Relaxed structures: Pca21 HfO2(100) on Fm-3m SrO(100)

1 cell of HfO2(100) on 2 of SrO(100), with [001] along [001]; the film is strained by +2.7% and +2.2% in the plane and −1.6% along its normal. The learned potential PET-MAD placed the film on the substrate, for up to three pairs of terminations. DFT then relaxed up to 6 Å on each side of the interface, with the rest of the substrate held and the rest of the film rigid, and the same atoms of each slab alone.

The strained slab of Pca21 HfO2(100) alone (14 Hf and 28 O atoms), relaxed in r2SCAN+rVV10:
42
Lattice="3.6408 3.6408 0 -3.6408 3.6408 0 0 0 30.72" pbc="T T F"
O -0.138 5.298 6.582
O -0.209 1.5 6.793
Hf -1.899 5.247 7.499
Hf 1.629 5.236 7.657
O 1.285 3.353 8.343
O -2.002 3.502 8.535
O -0.257 5.331 9.126
O -0.652 1.489 9.463
Hf -0.252 3.474 10.032
Hf -0.216 7.004 10.346
O 1.479 2.842 10.926
O -1.936 3.301 11.301
O -0.113 5.091 11.641
O -0.363 0.964 12.092
Hf -1.996 5.179 12.623
Hf 1.53 5.297 12.948
O 0.957 3.28 13.481
O -2.19 3.541 13.989
O -0.372 5.363 14.152
O -0.862 1.458 14.661
Hf -0.29 3.476 15.193
Hf -0.175 7 15.52
O 1.458 2.785 16.05
O -1.925 3.273 16.56
O -0.104 5.093 16.723
O -0.363 0.964 17.234
Hf -1.996 5.179 17.764
Hf 1.53 5.297 18.09
O 0.957 3.28 18.622
O -2.19 3.531 19.07
O -0.343 5.353 19.424
O -0.795 1.484 19.783
Hf -0.285 3.418 20.365
Hf -0.166 7.039 20.69
O 1.483 3.035 21.27
O -1.95 3.442 21.59
O -0.141 5.345 22.212
O -0.295 1.335 22.374
Hf 1.588 1.668 23.067
Hf 1.601 5.411 23.24
O 1.494 3.475 23.951
O -1.989 3.546 24.146
